Relaxed crystal structures

La2ReO5 (C2/m), relaxed in r2SCAN:
{"group": "I2/m", "cell": {"a": 9.496, "b": 5.696, "c": 8.959, "beta": 92.08}, "sites": [["La", "4i", 0.4145, 0, 0.2009], ["La", "4i", 0.8152, 0, 0.4114], ["Re", "4i", 0.1123, 0, 0.9664], ["O", "8j", 0.2016, 0.231, 0.095], ["O", "8j", 0.8896, 0.234, 0.1878], ["O", "4h", 0.5, 0.2447, 0]]}

La5Re2O12 (C2/m), relaxed in r2SCAN:
{"group": "C2/m", "cell": {"a": 12.826, "b": 5.711, "c": 8.268, "beta": 104.92}, "sites": [["La", "2c", 0, 0, 0.5], ["La", "4i", 0.1841, 0.5, 0.3601], ["La", "4i", 0.3479, 0, 0.1852], ["Re", "4i", 0.069, 0, 0.1229], ["O", "8j", 0.1668, 0.2282, 0.0915], ["O", "8j", 0.0159, 0.2319, 0.2464], ["O", "8j", 0.3381, 0.2451, 0.4102]]}

La5Re2O11 (P1), relaxed in r2SCAN:
{"group": "P1", "cell": {"a": 7.017, "b": 5.69, "c": 8.286, "alpha": 89.95, "beta": 103.79, "gamma": 65.07}, "sites": [["La", "1a", 0, 0, 0.5], ["La", "1a", 0.3887, 0.254, 0.3447], ["La", "1a", 0.696, 0.6472, 0.6591], ["La", "1a", 0.7195, 0.608, 0.1795], ["La", "1a", 0.3413, 0.263, 0.8585], ["Re", "1a", 0.155, 0.8831, 0.1291], ["Re", "1a", 0.901, 0.0148, 0.8875], ["O", "1a", 0.366, 0.0143, 0.1025], ["O", "1a", 0.3698, 0.545, 0.0991], ["O", "1a", 0.7027, 0.8688, 0.9231], ["O", "1a", 0.6645, 0.3554, 0.8831], ["O", "1a", 0.0433, 0.1888, 0.255], ["O", "1a", 0.0764, 0.6994, 0.2779], ["O", "1a", 1.0217, 0.7272, 0.7524], ["O", "1a", 1.0042, 0.2091, 0.7597], ["O", "1a", 0.7121, 0.8608, 0.4132], ["O", "1a", 0.6786, 0.3847, 0.433], ["O", "1a", 0.359, 0.0617, 0.5974]]}

PbLa2ReO6 (P-1), relaxed in r2SCAN:
{"group": "P-1", "cell": {"a": 7.15, "b": 5.642, "c": 9.888, "alpha": 88.84, "beta": 79.48, "gamma": 60.43}, "sites": [["La", "2i", 0.1313, 0.3942, 0.2975], ["La", "2i", 0.3919, 0.3008, 0.8821], ["Pb", "2i", 0.271, 0.8707, 0.5376], ["Re", "2i", 0.0495, 0.9631, 0.1057], ["O", "2i", 0.2692, 0.0853, 0.0674], ["O", "2i", 0.2988, 0.602, 0.1061], ["O", "2i", 0.8709, 0.2997, 0.2167], ["O", "2i", 0.8752, 0.8231, 0.1945], ["O", "2i", -0.039, 0.2724, 0.5199], ["O", "2i", 0.3999, -0.0448, 0.3266]]}

PbLa2ReO6 (C2), no spin, relaxed in r2SCAN:
{"group": "C2", "cell": {"a": 12.446, "b": 5.577, "c": 9.904, "beta": 80.07}, "sites": [["La", "4c", 0.0725, 0.5, 0.2974], ["La", "4c", 0.1929, 0.5662, 0.8808], ["Pb", "4c", 0.1341, 0.0324, 0.5381], ["Re", "4c", 0.028, 0.0224, 0.1042], ["O", "4c", 0.1373, 0.2684, 0.0693], ["O", "4c", 0.1497, 0.7966, 0.0969], ["O", "4c", 0.937, 0.2578, 0.2055], ["O", "4c", 0.9463, 0.7811, 0.2123], ["O", "2b", 0, 0.2861, 0.5], ["O", "2b", 0, 0.7766, 0.5], ["O", "4c", 0.1933, 0.1679, 0.321]]}

La5Re2O12 (Cmmm), relaxed in r2SCAN:
{"group": "Cmmm", "cell": {"a": 18.18, "b": 5.665, "c": 5.665}, "sites": [["La", "2c", 0.5, 0, 0.5], ["La", "4g", 0.3208, 0, 0], ["La", "4h", 0.1794, 0, 0.5], ["Re", "4g", 0.0633, 0, 0], ["O", "16r", 0.0826, 0.2327, 0.233], ["O", "8m", 0.25, 0.25, 0.2496]]}

LaBiReO5 (C2/m), no spin, relaxed in r2SCAN:
{"group": "I2/m", "cell": {"a": 9.482, "b": 5.645, "c": 8.883, "beta": 92.31}, "sites": [["La", "4i", 0.41, 0, 0.212], ["Bi", "4i", 0.8278, 0, 0.4137], ["Re", "4i", 0.111, 0, 0.9611], ["O", "8j", 0.2062, 0.2331, 0.091], ["O", "8j", 0.8953, 0.2331, 0.1934], ["O", "4h", 0.5, 0.2549, 0]]}

LaBiReO5 (C2/m), relaxed in r2SCAN:
{"group": "I2/m", "cell": {"a": 9.39, "b": 5.747, "c": 8.971, "beta": 92.08}, "sites": [["Bi", "4i", 0.4114, 0, 0.1812], ["La", "4i", 0.8067, 0, 0.4105], ["Re", "4i", 0.1124, 0, 0.962], ["O", "8j", 0.2083, 0.2244, 0.0898], ["O", "8j", 0.8911, 0.2327, 0.19], ["O", "4h", 0.5, 0.2349, 0]]}
